Relaxed crystal structures

AgTaO3 (P4/mbm), relaxed in r2SCANh:
{"group": "P4/mbm", "cell": {"a": 5.527, "c": 3.955}, "sites": [["Ag", "2c", 0, 0.5, 0.5], ["Ta", "2a", 0, 0, 0], ["O", "2b", 0, 0, 0.5], ["O", "4g", 0.2055, 0.7055, 0]]}

AgNbO3 (Pbcm), relaxed in r2SCANh:
{"group": "Pbcm", "cell": {"a": 5.565, "b": 5.629, "c": 15.545}, "sites": [["Ag", "4c", 0.2579, 0.75, 0], ["Ag", "4d", 0.2611, 0.7793, 0.25], ["Nb", "8e", 0.2439, 0.282, 0.125], ["O", "4c", 0.307, 0.25, 0], ["O", "4d", 0.1968, 0.2294, 0.25], ["O", "8e", 0.5397, 0.0319, 0.1392], ["O", "8e", 0.9635, 0.4609, 0.1107]]}

CuNbO3 (C2/m), relaxed in r2SCANh:
{"group": "C2/m", "cell": {"a": 9.512, "b": 8.51, "c": 6.759, "beta": 90.18}, "sites": [["Cu", "4h", 0, 0.1588, 0.5], ["Cu", "4i", 0.778, 0, 0.2923], ["Nb", "4g", 0, 0.2012, 0], ["Nb", "4i", 0.251, 0, 0.2298], ["O", "4i", 0.129, 0, 0.944], ["O", "4i", 0.3157, 0, 0.4776], ["O", "8j", 0.0951, 0.1636, 0.2596], ["O", "8j", 0.1311, 0.338, 0.8915]]}
